Relaxed point defects in Zr6Pd7Al16 (Fm-3m)

Each is one defect in a periodic cell, named by the atoms that it adds and removes. Nearby atoms may have rearranged, and its site needn't be the most stable one. Unless it was free, the lattice is the bulk crystal's, which may come from another functional.

One Zr vacancy (Al32Pd14Zr11), relaxed in r2SCAN:
57
Lattice="6.1843 0 6.1843 0 -6.1843 -6.1843 18.5528 18.5528 12.3685" pbc="T T T"
Al 1.47 -4.705 -4.717
Al 2.039 -4.105 -2.079
Al 4.121 -1.979 -1.979
Al 4.672 -4.678 -1.507
Al 1.47 -1.467 -1.48
Zr 6.246 -2.35 -0.004
Al 4.102 -1.971 1.971
Al 4.121 1.979 1.979
Al 8.25 -2.075 2.075
Al 8.255 2.071 2.084
Al 10.32 4.116 2.068
Zr 6.246 0.004 2.35
Zr 12.361 6.186 2.332
Pd 6.155 -3.07 3.07
Pd 9.289 -0.002 3.064
Pd 6.157 3.092 3.092
Pd 12.358 3.074 3.11
Pd 9.285 6.179 3.09
Al 8.255 4.101 4.113
Al 10.313 1.964 4.22
Al 7.663 1.47 4.714
Al 10.889 4.676 4.705
Al 13.856 4.699 4.706
Al 10.887 7.669 4.7
Al 13.85 7.67 4.698
Zr 12.433 2.327 6.19
Pd 9.289 3.12 6.186
Zr 8.499 6.188 6.181
Pd 12.359 6.176 6.192
Zr 16.27 6.184 6.185
Pd 9.285 9.278 6.19
Pd 15.439 9.27 6.183
Zr 12.361 10.036 6.183
Al 10.886 4.676 7.692
Al 13.863 4.697 7.671
Al 10.889 7.663 7.693
Al 13.856 7.662 7.67
Al 17.043 10.886 7.667
Al 16.494 8.246 8.24
Al 14.415 10.305 8.248
Pd 18.544 9.275 9.278
Pd 15.439 12.37 9.283
Pd 21.628 12.378 9.296
Zr 12.433 6.178 10.042
Zr 18.542 12.375 10.013
Al 14.444 8.252 10.301
Al 16.494 10.313 10.307
Al 20.596 10.311 10.298
Al 16.485 14.436 10.301
Zr 20.823 12.369 12.369
Pd 24.681 12.376 12.362
Zr 18.542 14.724 12.362
Pd 21.628 15.441 12.359
Al 20.015 17.084 13.837
Al 23.225 13.878 13.852
Al 20.596 14.44 14.426
Al 23.225 17.069 17.043

One Pd vacancy (Al32Pd13Zr12), relaxed in r2SCAN:
57
Lattice="6.1843 0 6.1843 0 -6.1843 -6.1843 18.5528 18.5528 12.3685" pbc="T T T"
Al 1.431 -4.753 -4.743
Pd 0 -3.092 -3.092
Al 2.073 -4.111 -2.073
Al 4.113 -2.071 -2.059
Al 4.743 -4.753 -1.431
Al 1.431 -1.441 -1.431
Pd 3.092 -3.092 0
Zr 6.18 -2.317 0.005
Zr 3.867 -0.005 0.005
Al 8.243 -2.071 2.071
Al 4.113 2.059 2.071
Al 8.243 2.059 2.072
Al 10.308 4.124 2.06
Zr 6.18 -0.005 2.317
Zr 12.373 6.189 2.315
Pd 3.092 0 3.092
Pd 9.262 -0.006 3.107
Pd 6.178 3.077 3.107
Pd 9.276 6.184 3.092
Al 10.297 2.059 4.125
Al 8.243 4.113 4.125
Al 10.878 4.694 4.696
Al 13.859 4.696 4.694
Al 10.88 7.675 4.694
Al 13.863 7.678 4.69
Al 7.616 1.431 4.753
Zr 12.364 2.315 6.189
Pd 9.262 3.077 6.19
Zr 8.499 6.18 6.189
Pd 12.369 6.184 6.184
Zr 16.238 6.189 6.18
Pd 9.276 9.276 6.184
Pd 15.475 9.291 6.178
Zr 12.373 10.053 6.18
Al 17.121 10.937 7.616
Al 10.875 4.69 7.678
Al 13.857 4.694 7.675
Al 10.878 7.673 7.675
Al 13.859 7.675 7.673
Al 16.494 8.256 8.243
Al 14.44 10.31 8.243
Pd 12.369 9.276 9.276
Pd 18.559 9.291 9.262
Pd 15.475 12.375 9.262
Zr 12.364 6.18 10.053
Zr 18.557 12.373 10.051
Al 14.429 8.245 10.308
Al 16.494 10.31 10.297
Al 20.624 10.309 10.297
Al 16.494 14.44 10.297
Zr 20.87 12.373 12.364
Zr 18.557 14.686 12.364
Al 23.306 13.81 13.799
Al 19.994 17.122 13.799
Al 20.624 14.44 14.428
Al 22.664 16.48 14.441
Al 23.306 17.122 17.111

One Al vacancy (Al31Pd14Zr12), relaxed in r2SCAN:
57
Lattice="6.1843 0 6.1843 0 -6.1843 -6.1843 18.5528 18.5528 12.3685" pbc="T T T"
Al 2.047 -4.137 -2.147
Al 4.134 -2.05 -2.057
Al 4.715 -4.682 -1.472
Al 1.502 -1.469 -1.472
Pd 3.081 -3.103 -0.027
Zr 6.174 -2.301 -0.013
Zr 3.883 -0.011 -0.013
Pd 9.264 3.08 0
Al 8.226 -2.155 2.043
Al 4.12 -2.064 2.043
Al 4.029 2.042 2.043
Al 8.228 2.044 2.073
Al 10.306 4.122 2.05
Zr 6.177 -0.008 2.318
Zr 12.37 6.185 2.289
Pd 9.265 -0.026 3.064
Pd 6.159 3.08 3.064
Al 10.3 2.042 4.111
Al 8.226 4.116 4.111
Al 10.891 4.706 4.679
Al 13.849 4.697 4.695
Al 10.881 7.664 4.695
Al 13.858 7.674 4.693
Al 7.683 1.499 4.771
Pd 9.343 3.158 6.138
Zr 12.353 2.292 6.184
Zr 8.476 6.169 6.184
Pd 12.377 6.192 6.188
Zr 16.228 6.181 6.181
Pd 15.467 9.283 6.188
Zr 12.365 10.043 6.181
Pd 18.548 12.364 6.183
Al 10.871 4.687 7.667
Al 13.846 4.684 7.664
Al 10.869 7.662 7.664
Al 13.858 7.674 7.664
Al 17.093 10.908 7.685
Al 16.498 8.248 8.236
Al 14.432 10.313 8.236
Pd 15.462 6.184 9.27
Pd 12.368 9.278 9.27
Pd 18.554 9.263 9.278
Pd 15.447 12.37 9.278
Zr 12.364 6.18 10.03
Zr 18.545 12.361 10.077
Al 14.423 8.239 10.304
Al 16.492 10.308 10.309
Al 20.604 10.312 10.316
Al 16.496 14.42 10.316
Zr 20.872 12.381 12.36
Zr 18.565 14.688 12.36
Al 23.335 13.875 13.876
Al 20.059 17.151 13.876
Al 20.633 14.448 14.419
Pd 24.702 15.536 15.538
Pd 21.72 18.518 15.538
Al 23.263 17.079 17.108
